Relaxed structures: Cs4Au2SbP

In Cs4Au2SbP, every P atom was replaced by As or Bi. Each began in the structure of Cs4Au2SbP, and the atoms and the lattice relaxed within its symmetry.

Cs4Au2SbP (Amm2), relaxed in PBEsol+D3(BJ) (VASP):
{"group": "Amm2", "cell": {"a": 6.549, "b": 10.907, "c": 7.639}, "sites": [["Au", "4c", 0.2738, 0, 0.0127], ["Cs", "4d", 0, 0.1667, 0.3322], ["Cs", "4e", 0.5, 0.175, 0.6478], ["P", "2b", 0.5, 0, 0.2552], ["Sb", "2a", 0, 0, 0.7594]]}

Cs4Au2SbP (Amm2), relaxed in r2SCAN+rVV10+SOC (our DFT code):
{"group": "Amm2", "cell": {"a": 6.86, "b": 11.23, "c": 7.727}, "sites": [["Au", "4c", 0.2765, 0, 0.013], ["Cs", "4d", 0, 0.1648, 0.3263], ["Cs", "4e", 0.5, 0.1731, 0.6515], ["P", "2b", 0.5, 0, 0.2468], ["Sb", "2a", 0, 0, 0.7715]]}

Cs4Au2SbP (Amm2), relaxed in r2SCAN50 (VASP):
{"group": "Amm2", "cell": {"a": 6.985, "b": 11.327, "c": 7.796}, "sites": [["Au", "4c", 0.2739, 0, 0.0136], ["Cs", "4d", 0, 0.1638, 0.3287], ["Cs", "4e", 0.5, 0.1712, 0.6494], ["P", "2b", 0.5, 0, 0.2384], ["Sb", "2a", 0, 0, 0.7783]]}

Cs4Au2SbP (Amm2), relaxed in LDA (SIESTA):
{"group": "Amm2", "cell": {"a": 6.593, "b": 10.869, "c": 7.654}, "sites": [["Au", "4c", 0.273, 0, 0.0143], ["Cs", "4d", 0, 0.1666, 0.3282], ["Cs", "4e", 0.5, 0.1751, 0.6506], ["P", "2b", 0.5, 0, 0.2569], ["Sb", "2a", 0, 0, 0.757]]}

Cs4Au2SbAs (Amm2), relaxed in PBEsol+D3(BJ) (VASP):
{"group": "Amm2", "cell": {"a": 6.539, "b": 10.972, "c": 7.743}, "sites": [["As", "2b", 0.5, 0, 0.2631], ["Au", "4c", 0.2714, 0, 0.0065], ["Cs", "4d", 0, 0.1669, 0.3315], ["Cs", "4e", 0.5, 0.1754, 0.6526], ["Sb", "2a", 0, 0, 0.7557]]}

Cs4Au2SbAs (Amm2), relaxed in r2SCAN+rVV10+SOC (our DFT code):
{"group": "Amm2", "cell": {"a": 6.851, "b": 11.297, "c": 7.837}, "sites": [["As", "2b", 0.5, 0, 0.2541], ["Au", "4c", 0.2732, 0, 0.0069], ["Cs", "4d", 0, 0.1648, 0.3256], ["Cs", "4e", 0.5, 0.1731, 0.6567], ["Sb", "2a", 0, 0, 0.7674]]}

Cs4Au2SbAs (Amm2), relaxed in LDA (SIESTA):
{"group": "Amm2", "cell": {"a": 6.555, "b": 10.927, "c": 7.785}, "sites": [["As", "2b", 0.5, 0, 0.2659], ["Au", "4c", 0.2705, 0, 0.0074], ["Cs", "4d", 0, 0.1666, 0.3279], ["Cs", "4e", 0.5, 0.1757, 0.6554], ["Sb", "2a", 0, 0, 0.7528]]}

Cs4Au2BiSb (Amm2), relaxed in PBEsol (our DFT code):
{"group": "Amm2", "cell": {"a": 7.176, "b": 11.625, "c": 7.915}, "sites": [["Au", "4c", 0.2428, 0, 0.9962], ["Bi", "2b", 0.5, 0, 0.2509], ["Cs", "4d", 0, 0.1671, 0.318], ["Cs", "4e", 0.5, 0.1646, 0.6876], ["Sb", "2a", 0, 0, 0.7454]]}

Cs4Au2BiSb (Amm2), relaxed in PBEsol+D3(BJ) (VASP):
{"group": "Amm2", "cell": {"a": 6.753, "b": 11.286, "c": 7.886}, "sites": [["Au", "4c", 0.2419, 0, 0.9969], ["Bi", "2b", 0.5, 0, 0.2616], ["Cs", "4d", 0, 0.1715, 0.3282], ["Cs", "4e", 0.5, 0.1685, 0.6767], ["Sb", "2a", 0, 0, 0.7347]]}

Cs4Au2BiSb (Amm2), relaxed in r2SCAN+rVV10+SOC (our DFT code):
{"group": "Amm2", "cell": {"a": 7.173, "b": 11.627, "c": 7.944}, "sites": [["Au", "4c", 0.2442, 0, 0.9961], ["Bi", "2b", 0.5, 0, 0.2521], ["Cs", "4d", 0, 0.1678, 0.3193], ["Cs", "4e", 0.5, 0.166, 0.685], ["Sb", "2a", 0, 0, 0.7472]]}

Cs4Au2BiSb (Amm2), relaxed in HSE06 (our DFT code):
{"group": "Amm2", "cell": {"a": 7.388, "b": 11.828, "c": 8.095}, "sites": [["Au", "4c", 0.2446, 0, 0.9958], ["Bi", "2b", 0.5, 0, 0.2428], ["Cs", "4d", 0, 0.1668, 0.3233], ["Cs", "4e", 0.5, 0.1647, 0.6819], ["Sb", "2a", 0, 0, 0.7552]]}

Cs4Au2BiSb (Amm2), relaxed in r2SCAN50 (VASP):
{"group": "Amm2", "cell": {"a": 7.267, "b": 11.737, "c": 8.059}, "sites": [["Au", "4c", 0.2452, 0, 0.996], ["Bi", "2b", 0.5, 0, 0.2432], ["Cs", "4d", 0, 0.1661, 0.3248], ["Cs", "4e", 0.5, 0.1644, 0.6795], ["Sb", "2a", 0, 0, 0.7563]]}

Cs4Au2BiSb (Amm2), relaxed in LDA (SIESTA):
{"group": "Amm2", "cell": {"a": 6.789, "b": 11.275, "c": 7.911}, "sites": [["Au", "4c", 0.2392, 0, 0.9972], ["Bi", "2b", 0.5, 0, 0.2631], ["Cs", "4d", 0, 0.1717, 0.323], ["Cs", "4e", 0.5, 0.1675, 0.6835], ["Sb", "2a", 0, 0, 0.7296]]}
